Relaxed surfaces of Hf2Sn2Ba2Sr6SSeO14 (C2)

Miller indices refer to the conventional cell with roughly a = 8.3 Å, b = 8.4 Å, c = 13.4 Å, beta = 89.9°. A slab's termination, or an adsorbate's site, needn't be the most stable one. Unless it was free, the lattice is the bulk crystal's, which may come from another functional.

A (001) slab (2 Ba, 2 Hf, 14 O, 1 S, 1 Se, 2 Sn and 6 Sr atoms), relaxed in r2SCAN with the first 10 atoms held:
28
Lattice="5.8986 0 0 -0.0111 5.8986 0 0 0 26.6451" pbc="T T F"
O 5.895 0.003 12.341
O 2.945 0.004 12.546
Hf 1.454 1.462 12.51
O 5.892 2.95 12.546
Sn 4.422 4.436 12.53
O 2.939 2.948 12.74
Ba 4.409 1.487 14.627
Ba 1.475 4.416 14.627
O 4.534 4.548 14.595
O 1.348 1.356 14.658
Se 4.439 1.475 7.714
S 1.442 4.466 7.936
Sr 1.487 1.511 8.052
Sr 4.398 4.426 8.081
O 1.673 1.673 10.508
O 4.228 4.235 10.512
Sr 4.312 1.586 10.797
Sr 1.565 4.328 10.804
O 2.944 2.96 16.472
O 2.952 0.003 16.721
Sn 1.46 1.467 16.724
O 5.886 2.951 16.722
Hf 4.434 4.447 16.744
O 0.004 0.002 16.973
Sr 4.253 1.638 18.455
Sr 1.625 4.261 18.455
O 1.738 1.746 18.711
O 4.13 4.143 18.702

A (110) slab (4 Ba, 4 Hf, 28 O, 2 S, 2 Se, 4 Sn and 12 Sr atoms), relaxed in r2SCAN with the first 24 atoms held:
56
Lattice="5.8986 0 0 -0.0232 13.4114 0 0 0 27.6058" pbc="T T F"
O 4.194 4.098 12.127
O 4.183 9.275 12.125
Sr 1.568 3.746 12.223
Sr 1.547 9.63 12.212
Hf 4.423 2.099 12.347
Sr 4.344 6.709 12.302
Sn 4.394 11.297 12.334
Ba 1.445 13.394 12.319
Se 1.381 6.688 12.394
O 4.506 13.362 12.45
O 2.932 2.06 13.805
O 5.88 2.265 13.807
O 5.856 11.105 13.799
O 2.904 11.31 13.802
O 1.331 0.009 15.156
S 4.425 6.683 15.243
Sn 1.443 2.074 15.272
Sr 1.468 6.662 15.33
Hf 1.414 11.272 15.259
Ba 4.368 13.388 15.289
Sr 4.289 3.797 15.395
Sr 4.268 9.568 15.384
O 1.648 4.095 15.486
O 1.638 9.273 15.485
O 3.25 2.177 8.289
O 5.424 11.221 8.343
O 1.37 0.019 9.212
S 4.374 6.698 9.239
Ba 4.351 0.028 9.288
Sr 1.422 6.704 9.265
Sn 1.639 2.073 9.412
Hf 1.136 11.319 9.373
Sr 4.506 3.857 9.534
O 1.666 9.361 9.457
O 1.231 4.071 9.555
Sr 4.171 9.54 9.563
O 5.816 1.974 10.744
O 2.993 11.513 10.747
O 2.828 1.906 11.041
O 0.111 11.305 11.039
O 5.72 2.073 16.552
O 3.01 11.457 16.555
O 2.834 1.847 16.86
O 0.031 11.41 16.866
O 4.595 9.305 18.008
Sr 1.664 3.79 18.051
O 4.169 4.009 18.101
Sr 1.334 9.563 18.085
Hf 4.694 2.052 18.213
Sn 4.202 11.304 18.178
Sr 4.403 6.674 18.295
Ba 1.485 13.346 18.327
O 4.464 13.356 18.37
Se 1.449 6.675 18.581
O 0.397 2.138 19.259
O 2.605 11.214 19.32

A (010) slab (6 Ba, 6 Hf, 42 O, 3 S, 3 Se, 6 Sn and 18 Sr atoms), relaxed in r2SCAN with the first 28 atoms held:
84
Lattice="8.3341 0 0 -0.0329 13.4114 0 0 0 26.3955" pbc="T T F"
O 6.079 0.031 12.075
O 0.004 1.886 12.077
Hf 2.105 2.117 12.075
Sn 6.238 2.097 12.075
O 4.168 2.285 12.075
O 1.785 4.115 12.079
O 6.531 4.118 12.079
Sr 2.011 6.727 12.093
Sr 6.29 6.685 12.093
O 1.77 9.293 12.079
O 6.516 9.296 12.079
O 4.134 11.126 12.075
Sn 2.064 11.314 12.075
Hf 6.196 11.295 12.075
O 8.297 11.525 12.077
O 2.223 13.38 12.075
Sr -0.001 3.763 14.006
Sr 8.303 9.648 14.006
Ba 0 0 14.149
S 4.151 6.706 14.114
Ba 4.167 0 14.178
O 2.084 2.08 14.161
O 6.251 2.081 14.166
O 2.05 11.331 14.166
O 6.218 11.331 14.161
Sr 4.165 3.82 14.321
Se -0.016 6.706 14.255
Sr 4.136 9.591 14.321
O 2.051 0.039 7.906
Sr 2.034 6.735 7.937
Sr 6.267 6.676 7.937
O 6.25 13.372 7.906
Sn 2.072 2.088 7.989
O 4.175 2.056 7.962
Hf 6.266 2.12 8.007
O 8.325 2.117 7.995
O -0.024 11.295 7.995
Hf 2.036 11.292 8.007
Sn 6.229 11.323 7.989
O 4.127 11.356 7.962
O 2.115 4.134 8.1
O 6.204 4.144 8.106
O 2.097 9.268 8.106
O 6.187 9.278 8.1
Sr 4.143 3.767 9.821
Sr 4.158 9.645 9.821
Ba 0 0 9.929
Ba 4.167 0 9.89
S -0.016 6.706 9.856
Se 4.151 6.706 9.931
O 2.102 2.044 10.028
O 6.233 2.033 9.975
Sr 0.021 3.808 10.025
Sr 8.28 9.603 10.025
O 2.068 11.379 9.975
O 6.199 11.367 10.028
O -0.001 2.268 16.189
O 8.302 11.144 16.189
O 1.919 0.023 16.272
O 4.171 1.868 16.261
Sn 2.076 2.091 16.26
Hf 6.266 2.115 16.277
O 2.33 4.13 16.287
O 5.949 4.125 16.287
O 2.352 9.286 16.287
O 5.971 9.281 16.287
Hf 2.035 11.296 16.277
Sn 6.225 11.32 16.26
O 4.131 11.543 16.261
O 6.383 13.389 16.272
Sr 2.145 6.711 16.417
Sr 6.156 6.701 16.417
Sr 4.148 3.805 18.099
Sr 4.153 9.606 18.099
Ba 0 0 18.219
Ba 4.167 0 18.193
Sr 0.068 3.834 18.157
Sr 8.233 9.577 18.157
O 2.033 2.097 18.326
O 6.326 2.087 18.313
S -0.016 6.706 18.347
O 1.975 11.324 18.313
O 6.268 11.314 18.326
Se 4.151 6.706 18.734
